Relaxed surfaces of GeSn2Mo3O12 (Pnma)

Miller indices refer to the conventional cell with roughly a = 9.1 Å, b = 17.5 Å, c = 7.9 Å. A slab's termination, or an adsorbate's site, needn't be the most stable one. Unless it was free, the lattice is the bulk crystal's, which may come from another functional.

A (031) slab (12 Ge, 36 Mo, 144 O and 24 Sn atoms), relaxed in r2SCAN with the first 84 atoms held:
216
Lattice="9.0899 0 0 0 29.4154 0 0 0 28.3127" pbc="T T F"
Sn 0.162 5.446 11.38
Sn 4.383 10.366 11.402
Sn 4.383 20.154 11.38
Sn 0.162 25.073 11.402
Ge 4.433 0.235 11.627
Ge 0.112 14.942 11.627
Ge 4.657 14.459 11.988
Ge 8.978 29.167 11.988
Sn 4.707 4.328 12.213
Sn 8.928 9.247 12.235
Sn 8.928 19.036 12.213
Sn 4.707 23.955 12.235
O 3.982 8.512 12.741
O 0.563 23.22 12.741
O 0.563 3.634 12.773
O 0.585 13.413 12.767
O 3.982 18.341 12.773
O 3.96 28.12 12.767
O 1.2 0.812 12.92
O 5.745 0.824 12.91
O 5.834 10.754 12.912
O 3.345 15.52 12.92
O 7.89 15.532 12.91
O 7.801 25.462 12.912
O 7.868 5.914 12.967
O 1.289 10.583 13.04
O 5.767 20.622 12.967
O 3.256 25.29 13.04
O 3.323 5.715 13.115
O 1.222 20.423 13.115
O 3.242 2.803 13.37
O 1.303 7.702 13.365
O 3.271 12.538 13.419
O 1.303 17.511 13.37
O 3.242 22.41 13.365
O 1.274 27.246 13.419
Mo 1.542 2.446 13.594
Mo 3.003 7.386 13.644
Mo 1.591 12.228 13.65
Mo 3.003 17.154 13.594
Mo 1.542 22.093 13.644
Mo 2.954 26.936 13.65
Mo 6.087 1.003 14.669
Mo 7.548 5.942 14.719
Mo 6.136 10.868 14.663
Mo 7.548 15.711 14.669
Mo 6.087 20.65 14.719
Mo 7.499 25.576 14.663
O 7.787 0.686 14.947
O 5.848 5.585 14.943
O 7.816 10.558 14.894
O 5.848 15.394 14.947
O 7.787 20.293 14.943
O 5.819 25.266 14.894
O 5.767 2.673 15.198
O 7.868 17.381 15.198
O 1.222 2.475 15.346
O 5.834 12.514 15.273
O 3.323 17.182 15.346
O 7.801 27.221 15.273
O 3.345 7.564 15.402
O 7.89 7.576 15.393
O 1.289 12.342 15.401
O 1.2 22.272 15.402
O 5.745 22.284 15.393
O 3.256 27.05 15.401
O 8.527 4.755 15.54
O 5.13 9.684 15.545
O 5.108 19.463 15.54
O 8.505 24.391 15.545
O 8.527 14.584 15.572
O 5.108 29.291 15.572
Sn 4.383 4.06 16.1
Sn 4.383 13.849 16.077
Sn 0.162 18.768 16.1
Sn 0.162 28.557 16.077
Ge 0.112 8.637 16.325
Ge 4.433 23.345 16.325
Ge 4.657 8.154 16.685
Ge 8.978 22.861 16.685
Sn 8.928 2.942 16.933
Sn 8.928 12.731 16.911
Sn 4.707 17.65 16.933
Sn 4.707 27.438 16.911
Sn 4.756 11.022 7.945
Sn 8.879 25.73 7.945
Sn 4.673 1.294 7.989
Ge 8.973 6.202 8.049
Sn 8.962 16.002 7.989
Ge 4.662 20.909 8.049
O 0.686 0.312 8.139
O 3.859 15.019 8.139
O 3.743 5.269 8.198
O 0.71 10.129 8.22
O 0.802 19.977 8.198
O 3.835 24.837 8.22
O 7.998 2.545 8.342
O 3.019 2.566 8.316
O 1.341 7.386 8.272
O 5.667 7.376 8.291
O 3.148 12.312 8.328
O 1.526 17.274 8.316
O 5.637 17.252 8.342
O 3.204 22.094 8.272
O 7.968 22.084 8.291
O 1.397 27.019 8.328
O 8.003 12.37 8.375
O 5.632 27.078 8.375
O 3.452 9.538 8.777
O 1.133 14.493 8.809
O 1.093 24.246 8.777
O 3.412 29.201 8.809
O 0.981 4.798 8.857
O 3.564 19.506 8.857
Mo 2.716 4.202 8.994
Mo 1.724 9.016 8.971
Mo 2.848 13.965 8.976
Mo 1.829 18.909 8.994
Mo 2.821 23.723 8.971
Mo 1.697 28.673 8.976
O 8.022 6.82 9.744
O 5.613 21.528 9.744
O 5.678 2.028 9.794
O 5.702 11.74 9.835
O 7.957 16.735 9.794
O 7.933 26.448 9.835
Mo 7.453 2.457 9.936
Mo 6.203 7.318 9.893
Mo 6.182 17.165 9.936
Mo 7.432 22.026 9.893
Mo 7.493 12.247 9.983
Mo 6.142 26.955 9.983
O 5.888 8.937 10.612
O 7.747 23.645 10.612
O 7.725 4.055 10.698
O 3.142 4.153 10.726
O 1.346 8.954 10.709
O 3.295 13.969 10.719
O 5.91 18.763 10.698
O 1.403 18.861 10.726
O 3.199 23.662 10.709
O 1.25 28.677 10.719
O 8.394 1.219 10.844
O 5.307 6.102 10.795
O 8.412 11.009 10.82
O 7.821 13.845 10.777
O 5.24 15.927 10.844
O 8.328 20.809 10.795
O 5.223 25.717 10.82
O 5.814 28.553 10.777
O 3.783 2.287 17.518
O 0.695 7.169 17.469
O 3.276 9.251 17.536
O 3.867 12.087 17.493
O 0.762 16.995 17.518
O 3.85 21.877 17.469
O 1.269 23.959 17.536
O 0.678 26.795 17.493
O 5.947 4.235 17.587
O 1.365 4.334 17.615
O 7.84 9.127 17.594
O 5.891 14.142 17.604
O 7.687 18.943 17.587
O 3.18 19.041 17.615
O 5.795 23.835 17.594
O 7.744 28.85 17.604
O 1.343 14.159 17.701
O 3.202 28.866 17.701
Mo 2.948 10.849 18.33
Mo 1.597 25.556 18.33
Mo 2.887 1.07 18.42
Mo 1.637 5.931 18.376
Mo 1.658 15.778 18.42
Mo 2.908 20.639 18.376
O 3.412 6.361 18.518
O 1.157 11.356 18.478
O 1.133 21.068 18.518
O 3.388 26.064 18.478
O 1.068 1.569 18.569
O 3.477 16.276 18.569
Mo 6.374 4.187 19.318
Mo 7.393 9.131 19.337
Mo 6.269 14.081 19.342
Mo 7.261 18.895 19.318
Mo 6.242 23.839 19.337
Mo 7.366 28.788 19.342
O 8.109 3.59 19.456
O 5.678 8.603 19.503
O 7.997 13.558 19.536
O 5.525 18.298 19.456
O 7.957 23.311 19.503
O 5.638 28.266 19.536
O 3.458 10.726 19.937
O 1.087 25.434 19.937
O 3.423 1.012 20.021
O 7.749 1.002 20.041
O 1.092 5.844 19.971
O 6.071 5.822 19.997
O 7.693 10.785 19.985
O 1.122 15.72 20.021
O 5.886 15.71 20.041
O 7.564 20.53 19.997
O 3.453 20.552 19.971
O 5.942 25.492 19.985
O 5.347 3.12 20.114
O 5.255 12.967 20.092
O 8.288 17.827 20.114
O 8.38 27.675 20.092
O 8.404 8.077 20.174
O 5.231 22.785 20.174
Ge 0.117 2.187 20.264
Sn 4.417 7.094 20.323
Ge 4.428 16.895 20.264
Sn 0.128 21.802 20.323
Sn 0.211 12.074 20.368
Sn 4.334 26.782 20.368
